Relaxed crystal structures

KSc2OTe2 (P4/mmm), relaxed in PBEsol:
{"group": "P4/mmm", "cell": {"a": 4.274, "c": 8.132}, "sites": [["K", "1b", 0, 0, 0.5], ["Sc", "2f", 0, 0.5, 0], ["Te", "2h", 0.5, 0.5, 0.2517], ["O", "1a", 0, 0, 0]]}

ScSiTe (P4/nmm), relaxed in r2SCAN:
{"group": "P4/nmm", "origin": 2, "cell": {"a": 3.77, "c": 9.082}, "sites": [["Si", "2a", 0.75, 0.25, 0], ["Sc", "2c", 0.25, 0.25, 0.2446], ["Te", "2c", 0.25, 0.25, 0.6329]]}

KSc5As4Te2 (P-3m1), relaxed in r2SCAN:
{"group": "P-3m1", "cell": {"a": 3.972, "c": 20.993}, "sites": [["K", "1a", 0, 0, 0], ["Te", "2d", "1/3", "2/3", 0.1213], ["Sc", "2d", "2/3", "1/3", 0.2052], ["As", "2c", 0, 0, 0.2782], ["Sc", "2d", "1/3", "2/3", 0.3526], ["As", "2d", "2/3", "1/3", 0.4261], ["Sc", "1b", 0, 0, 0.5]]}

KSc20As16Te8 (P-3m1), relaxed in r2SCAN:
{"group": "P-3m1", "cell": {"a": 7.806, "c": 21.659}, "sites": [["K", "1a", 0, 0, 0], ["Te", "2d", "2/3", "1/3", 0.1252], ["Te", "6i", 0.1682, 0.8318, 0.1261], ["Sc", "2d", "1/3", "2/3", 0.2089], ["Sc", "6i", 0.833, 0.167, 0.2083], ["As", "2c", 0, 0, 0.2819], ["As", "6i", 0.5001, 0.4999, 0.2822], ["Sc", "2d", "2/3", "1/3", 0.3545], ["Sc", "6i", 0.1666, 0.8334, 0.3543], ["As", "2d", "1/3", "2/3", 0.4274], ["As", "6i", 0.8334, 0.1666, 0.4274], ["Sc", "1b", 0, 0, 0.5], ["Sc", "3f", 0.5, 0, 0.5]]}

KSc35As28Te14 (P-3), relaxed in r2SCAN:
{"group": "P-3", "cell": {"a": 10.295, "c": 21.621}, "sites": [["K", "1a", 0, 0, 0], ["Te", "2d", "1/3", "2/3", 0.1231], ["Te", "6g", 0.1942, 0.243, 0.1241], ["Te", "6g", 0.4759, 0.096, 0.1229], ["Sc", "2d", "2/3", "1/3", 0.2073], ["Sc", "6g", 0.8094, 0.7617, 0.2071], ["Sc", "6g", 0.5219, 0.9045, 0.2074], ["As", "2c", 0, 0, 0.2807], ["As", "6g", 0.2848, 0.8568, 0.2812], ["As", "6g", 0.714, 0.1428, 0.281], ["Sc", "2d", "1/3", "2/3", 0.3539], ["Sc", "6g", 0.1905, 0.2379, 0.3538], ["Sc", "6g", 0.476, 0.0952, 0.3538], ["As", "2d", "2/3", "1/3", 0.4271], ["As", "6g", 0.8095, 0.762, 0.4271], ["As", "6g", 0.5238, 0.9048, 0.4271], ["Sc", "1b", 0, 0, 0.5], ["Sc", "6g", 0.2857, 0.8571, 0.5]]}

KSc29Zr6As28Te14 (P-3), relaxed in r2SCAN:
{"group": "P-3", "cell": {"a": 10.345, "c": 21.502}, "sites": [["K", "1a", 0, 0, 0], ["Te", "2d", "1/3", "2/3", 0.1243], ["Te", "6g", 0.1925, 0.2409, 0.1247], ["Te", "6g", 0.4762, 0.0938, 0.1241], ["Sc", "2d", "2/3", "1/3", 0.2063], ["Sc", "6g", 0.81, 0.7622, 0.2069], ["Zr", "6g", 0.5234, 0.9079, 0.2075], ["As", "2c", 0, 0, 0.2813], ["As", "6g", 0.2853, 0.8568, 0.2809], ["As", "6g", 0.714, 0.1427, 0.2811], ["Sc", "2d", "1/3", "2/3", 0.3551], ["Sc", "6g", 0.1902, 0.2369, 0.3544], ["Sc", "6g", 0.4766, 0.0956, 0.3547], ["As", "2d", "2/3", "1/3", 0.4266], ["As", "6g", 0.8091, 0.7617, 0.4271], ["As", "6g", 0.5236, 0.9047, 0.4271], ["Sc", "1b", 0, 0, 0.5], ["Sc", "6g", 0.2857, 0.8571, 0.5]]}

CsSc24As20Te8 (P3m1), relaxed in r2SCAN:
{"group": "P3m1", "cell": {"a": 7.789, "c": 25.762}, "sites": [["Cs", "1a", 0, 0, 0.0005], ["Te", "1c", "2/3", "1/3", 0.1229], ["Te", "3d", 0.168, 0.832, 0.1237], ["Sc", "1b", "1/3", "2/3", 0.1937], ["Sc", "3d", 0.8331, 0.1669, 0.1932], ["As", "1a", 0, 0, 0.2551], ["As", "3d", 0.5002, 0.4998, 0.2553], ["Sc", "1c", "2/3", "1/3", 0.3163], ["Sc", "3d", 0.1666, 0.8334, 0.3162], ["As", "1b", "1/3", "2/3", 0.3777], ["As", "3d", 0.8334, 0.1666, 0.3778], ["Sc", "1a", 0, 0, 0.4388], ["Sc", "3d", 0.5, 0.5, 0.4388], ["As", "1c", "2/3", "1/3", 0.5], ["As", "3d", 0.1667, 0.8333, 0.5], ["Sc", "1b", "1/3", "2/3", 0.5612], ["Sc", "3d", 0.8333, 0.1667, 0.5612], ["As", "1a", 0, 0, 0.6223], ["As", "3d", 0.5, 0.5, 0.6223], ["Sc", "1c", "2/3", "1/3", 0.6838], ["Sc", "3d", 0.1667, 0.8333, 0.6838], ["As", "1b", "1/3", "2/3", 0.7449], ["As", "3d", 0.8335, 0.1665, 0.7448], ["Sc", "1a", 0, 0, 0.8068], ["Sc", "3d", 0.5006, 0.4994, 0.8067], ["Te", "1c", "2/3", "1/3", 0.8771], ["Te", "3d", 0.1676, 0.8324, 0.8764]]}

KSc21Zr4As20Te10 (C2/m), relaxed in r2SCAN:
{"group": "C2/m", "cell": {"a": 6.777, "b": 19.556, "c": 21.535, "beta": 90.04}, "sites": [["K", "2a", 0, 0, 0], ["Te", "4i", 0.3349, 0, 0.1251], ["Te", "8j", 0.3331, 0.2005, 0.1252], ["Te", "8j", 0.3308, 0.3984, 0.1254], ["Sc", "4i", 0.6665, 0, 0.2074], ["Zr", "8j", 0.6653, 0.2, 0.2084], ["Sc", "8j", 0.6667, 0.4011, 0.2074], ["As", "4i", -0.0001, 0, 0.2817], ["As", "8j", -0.0009, 0.1999, 0.2815], ["As", "8j", -0.0002, 0.4, 0.2815], ["Sc", "4i", 0.3319, 0, 0.3547], ["Sc", "8j", 0.3337, 0.1998, 0.3552], ["Sc", "8j", 0.3329, 0.4007, 0.3548], ["As", "4i", 0.6661, 0, 0.4273], ["As", "8j", 0.6668, 0.2, 0.4271], ["As", "8j", 0.6664, 0.3999, 0.4272], ["Sc", "2c", 0, 0, 0.5], ["Sc", "4h", 0, 0.2001, 0.5], ["Sc", "4h", 0, 0.4, 0.5]]}
